Relaxed surfaces of Ba2O3 (P4/nmm)

Miller indices refer to the conventional cell with roughly a = 3.9 Å, c = 12.4 Å. A slab's termination, or an adsorbate's site, needn't be the most stable one. Unless it was free, the lattice is the bulk crystal's, which may come from another functional.

A (001) slab (4 Ba and 6 O atoms), relaxed in r2SCAN with the first 3 atoms held:
10
Lattice="3.8452 0 0 0 3.8452 0 0 0 25.9424" pbc="T T F"
O 0.961 0.961 11.239
Ba 2.884 2.884 12.051
O 0.961 0.961 12.712
O 2.884 2.884 7.879
Ba 0.961 0.961 8.63
O 2.884 2.884 9.372
Ba 0.961 0.961 15.344
O 2.884 2.884 15.449
O 0.961 0.961 17.928
Ba 2.884 2.884 18.09

A (001) slab (4 Ba and 6 O atoms), relaxed in r2SCAN:
10
Lattice="3.8452 0 0 0 3.8452 0 0 0 26.5693" pbc="T T F"
O 0.961 0.961 7.944
Ba 2.884 2.884 8.795
O 0.961 0.961 9.422
O 2.884 2.884 11.803
Ba 0.961 0.961 11.927
Ba 2.884 2.884 14.642
O 0.961 0.961 14.767
O 2.884 2.884 17.147
Ba 0.961 0.961 17.774
O 2.884 2.884 18.625

A (110) slab (16 Ba and 24 O atoms), relaxed in r2SCAN:
40
Lattice="5.438 0 0 0 12.6363 0 0 0 23.957" pbc="T T F"
Ba 0 1.338 7.884
Ba 2.719 11.299 7.884
O 2.719 1.401 8.044
O 0 3.918 7.966
Ba 2.719 4.561 7.994
O 0 5.394 8.032
O 2.719 7.242 8.032
Ba 0 8.075 7.994
O 2.719 8.718 7.966
O 0 11.235 8.044
O 0 1.388 10.464
O 2.719 11.248 10.464
Ba 2.719 1.346 10.609
O 2.719 3.896 10.62
Ba 0 4.566 10.609
O 2.719 5.369 10.603
O 0 7.267 10.603
Ba 2.719 8.07 10.609
O 0 8.74 10.62
Ba 0 11.29 10.609
Ba 0 1.346 13.348
O 0 3.896 13.337
Ba 2.719 4.566 13.348
Ba 0 8.07 13.348
O 2.719 8.74 13.337
Ba 2.719 11.29 13.348
O 0 5.369 13.354
O 2.719 7.267 13.354
O 2.719 1.388 13.493
O 0 11.248 13.493
O 0 1.401 15.913
O 2.719 5.394 15.925
O 0 7.242 15.925
O 2.719 11.235 15.913
O 2.719 3.918 15.991
Ba 0 4.561 15.963
Ba 2.719 8.075 15.963
O 0 8.718 15.991
Ba 2.719 1.338 16.073
Ba 0 11.299 16.073

A (111) slab (16 Ba and 24 O atoms), relaxed in r2SCAN:
40
Lattice="5.438 0 0 2.719 12.9255 0 0 0 26.0399" pbc="T T F"
O 5.438 6.454 7.893
Ba 2.719 7.5 8.087
O 5.438 7.867 8.332
O 2.719 10.002 8.829
Ba 5.438 10.318 8.821
Ba 2.719 12.758 9.403
O 2.719 0.104 9.54
Ba 2.719 2.784 10.033
O 5.438 2.232 10.08
O 2.719 5.633 10.211
O 5.438 3.66 10.397
Ba 5.438 6.195 10.467
O 2.719 7.028 10.717
O 5.438 9.812 11.28
Ba 2.719 9.521 11.436
O 2.719 12.157 11.867
Ba 5.438 12.288 12.086
O 2.719 1.835 12.626
O 2.719 3.301 12.711
Ba 5.438 2.537 12.781
O 5.438 5.049 13.329
Ba 2.719 5.813 13.259
O 5.438 6.514 13.414
Ba 5.438 8.987 13.954
O 2.719 9.118 14.173
Ba 2.719 11.755 14.604
O 5.438 11.464 14.76
O 5.438 1.322 15.323
Ba 2.719 2.154 15.573
O 2.719 4.69 15.643
O 5.438 2.717 15.828
Ba 5.438 5.566 16.007
O 2.719 6.118 15.96
O 5.438 8.246 16.499
Ba 2.719 8.517 16.637
Ba 5.438 10.958 17.219
O 2.719 11.273 17.211
O 2.719 0.483 17.708
Ba 5.438 0.85 17.953
O 2.719 1.896 18.147
